Relaxed structures from a DFT study of a free-standing (100) film of 8 cation layers cut from tetragonal (P42/nmc) ZrO2; indexed on a 3.6 × 3.6 × 5.2 Å cell, with 1 H2O taken up on each face per 37 Å² cell

They can include metastable forms, forms that only their symmetry keeps from distorting, and reference structures, such as a clean host or a free molecule. Many lattices were held, and may come from another functional. Learned potentials proposed many of the starting structures, and made any amorphous part.

A film (4 H, 34 O and 16 Zr atoms), relaxed in r2SCAN+rVV10:
54
Lattice="5.2038 0 0 0 7.1895 0 0 0 31.2" pbc="T T F"
H 3.375 3.408 6.993
H 3.05 5.741 7.446
O 2.886 3.974 7.595
O 3.065 6.649 7.808
O 0.982 1.832 9.148
Zr 2.218 0.134 9.405
Zr 2.195 3.493 9.404
O 3.467 1.821 9.466
O 1.225 5.382 9.544
Zr 4.896 1.808 10.846
O 3.598 3.919 10.936
O 3.596 6.925 10.985
O 0.95 0.178 11.232
Zr 0.011 5.404 11.249
O 0.967 3.429 11.274
O 4.113 1.838 12.762
O 1.482 5.421 12.792
Zr 2.587 0.015 12.924
Zr 2.563 3.594 12.928
O 4.061 5.372 13.032
O 1.627 1.784 13.2
Zr 5.202 1.801 14.633
O 1.049 3.675 14.644
O 3.653 0.105 14.69
O 3.661 3.496 14.725
Zr 5.185 5.411 14.746
O 1.058 7.132 14.754
O 1.544 1.858 16.446
O 4.14 1.754 16.531
Zr 2.632 3.6 16.516
O 4.131 5.438 16.484
O 1.542 5.341 16.564
Zr 2.597 7.188 16.565
O 0.989 0.021 18.099
Zr 0.068 1.818 18.189
O 3.691 3.678 18.282
Zr 0.024 5.399 18.297
O 1.105 3.596 18.419
O 3.634 7.069 18.389
O 4.264 1.849 19.998
O 1.686 1.72 20.053
O 1.671 5.527 20.059
Zr 2.678 3.629 20.163
O 4.234 5.241 20.27
Zr 2.897 0.013 20.35
Zr 0.278 1.788 21.608
O 1.167 3.654 21.74
O 4.203 0.091 21.88
Zr 0.323 5.599 21.85
O 1.494 0.086 22.029
O 3.729 3.03 22.046
H 3.717 3.613 22.826
O 4.777 5.034 23.644
H 4.312 5.658 24.207

A film (4 H, 34 O and 16 Zr atoms), relaxed in r2SCAN+rVV10:
54
Lattice="5.2038 0 0 0 7.1895 0 0 0 31.1" pbc="T T F"
H 3.427 0.264 6.977
O 2.947 6.823 7.52
H 3.974 5.428 8.329
O 1.015 1.897 9.125
O 3.983 4.839 9.106
Zr 2.182 0.21 9.311
O 3.512 1.886 9.255
O 1.349 5.443 9.392
Zr 2.231 3.586 9.544
Zr 4.817 1.817 10.785
O 3.462 7.053 10.899
O 0.805 0.121 11.05
Zr 5.034 5.428 10.956
O 0.823 3.533 11.106
O 3.443 3.629 11.149
O 4.12 1.692 12.772
O 1.44 5.418 12.764
O 4.058 5.444 12.85
Zr 2.541 7.188 12.897
O 1.564 1.793 13.016
Zr 2.461 3.618 12.979
Zr 5.175 1.772 14.543
O 0.968 3.636 14.624
Zr 5.143 5.421 14.595
O 3.604 0.01 14.664
O 3.611 3.568 14.654
O 1.019 7.157 14.663
O 1.615 1.838 16.43
O 4.193 1.77 16.442
O 4.194 5.403 16.438
Zr 2.661 3.61 16.518
O 1.594 5.357 16.487
Zr 2.63 7.176 16.546
O 1.042 0.009 18.086
Zr 0.124 1.817 18.11
O 3.752 3.648 18.25
Zr 0.081 5.392 18.21
O 1.166 3.602 18.333
O 3.695 7.088 18.325
O 1.788 1.733 20.004
O 4.367 1.835 19.951
O 1.792 5.509 20.032
Zr 2.777 3.624 20.148
O 4.343 5.251 20.202
Zr 2.992 0.014 20.307
Zr 0.377 1.783 21.554
O 1.26 3.646 21.706
O 4.299 0.088 21.837
Zr 0.421 5.598 21.787
O 1.591 0.088 21.972
O 3.831 3.039 21.998
H 3.841 3.629 22.775
O 4.858 5.027 23.579
H 4.381 5.658 24.123

A film (4 H, 34 O and 16 Zr atoms), relaxed in r2SCAN+rVV10:
54
Lattice="5.2038 0 0 0 7.1895 0 0 0 31.5" pbc="T T F"
H 3.357 0.204 7.019
H 3.053 5.063 7.464
O 2.874 6.826 7.624
O 3.074 4.152 7.817
O 0.991 1.798 9.174
Zr 2.194 0.129 9.436
Zr 2.238 3.487 9.423
O 3.477 1.784 9.487
O 1.238 5.412 9.571
Zr 4.904 1.817 10.87
O 3.616 3.879 10.989
O 3.594 6.888 10.984
O 0.954 0.183 11.278
O 0.979 3.435 11.278
Zr 0.021 5.396 11.275
O 4.123 1.804 12.788
O 1.492 5.409 12.818
Zr 2.595 0.007 12.947
Zr 2.571 3.586 12.952
O 4.072 5.379 13.057
O 1.638 1.785 13.224
O 3.653 0.095 14.721
Zr 0.004 1.79 14.656
O 3.666 3.491 14.743
O 1.051 3.665 14.678
Zr 5.191 5.404 14.775
O 1.062 7.126 14.771
O 1.552 1.849 16.478
Zr 2.637 3.594 16.536
O 4.137 5.431 16.513
O 4.15 1.748 16.554
O 1.549 5.335 16.585
Zr 2.602 7.179 16.59
O 0.989 0.009 18.124
Zr 0.077 1.812 18.214
O 3.7 3.669 18.3
Zr 0.024 5.39 18.331
O 1.116 3.594 18.448
O 3.638 7.064 18.418
O 4.272 1.859 20.028
O 1.695 1.708 20.063
O 1.665 5.521 20.109
Zr 2.688 3.62 20.182
O 4.234 5.221 20.299
Zr 2.908 0.003 20.378
Zr 0.303 1.771 21.627
O 1.207 3.627 21.767
O 4.225 0.077 21.888
Zr 0.345 5.59 21.888
O 1.516 0.093 22.049
O 3.762 3.048 22.08
H 3.599 3.538 22.895
O 5.022 5.147 23.761
H 0.247 4.686 24.481

A film (4 H, 34 O and 16 Zr atoms), relaxed in r2SCAN+rVV10:
54
Lattice="5.2038 0 0 0 7.1895 0 0 0 31.7" pbc="T T F"
H 3.521 7.075 7.021
H 3.259 2.218 7.598
O 3.096 0.433 7.685
O 3.28 3.112 7.988
O 1.242 5.537 9.288
Zr 2.486 7.183 9.523
Zr 2.462 3.831 9.584
O 3.725 5.47 9.611
O 1.477 1.856 9.739
O 3.977 0.455 10.922
Zr 5.148 5.527 10.997
O 3.863 3.409 11.21
Zr 0.26 1.894 11.404
O 1.208 3.91 11.372
O 1.337 7.048 11.484
O 4.219 5.66 12.839
O 1.728 1.95 12.857
Zr 2.76 0.072 13.11
Zr 2.833 3.653 13.082
O 4.258 1.644 13.253
O 1.777 5.355 13.505
O 1.408 0.272 14.738
O 4.148 3.785 14.681
Zr 0.196 5.422 14.788
Zr 0.034 1.859 15.073
O 1.462 3.386 15.087
O 3.987 7.006 15.091
O 3.843 1.971 16.607
O 1.164 5.592 16.609
Zr 2.593 7.118 16.628
Zr 2.433 3.557 16.907
O 1.219 1.516 16.96
O 3.681 5.194 17.023
O 0.853 3.624 18.193
O 3.574 0.146 18.446
Zr 5.071 1.717 18.588
Zr 5.001 5.324 18.618
O 0.902 7.028 18.839
O 3.616 3.318 18.86
O 1.29 1.93 20.213
O 1.419 5.069 20.325
Zr 2.367 7.084 20.294
O 3.968 5.569 20.488
Zr 2.683 3.451 20.7
O 3.854 1.333 20.777
O 1.15 7.122 21.958
O 4.105 3.508 22.085
Zr 0.165 5.147 22.114
Zr 0.142 1.795 22.174
O 1.385 3.441 22.409
O 4.553 5.865 23.711
O 4.738 1.355 24.013
H 4.575 6.759 24.102
H 4.318 1.903 24.679
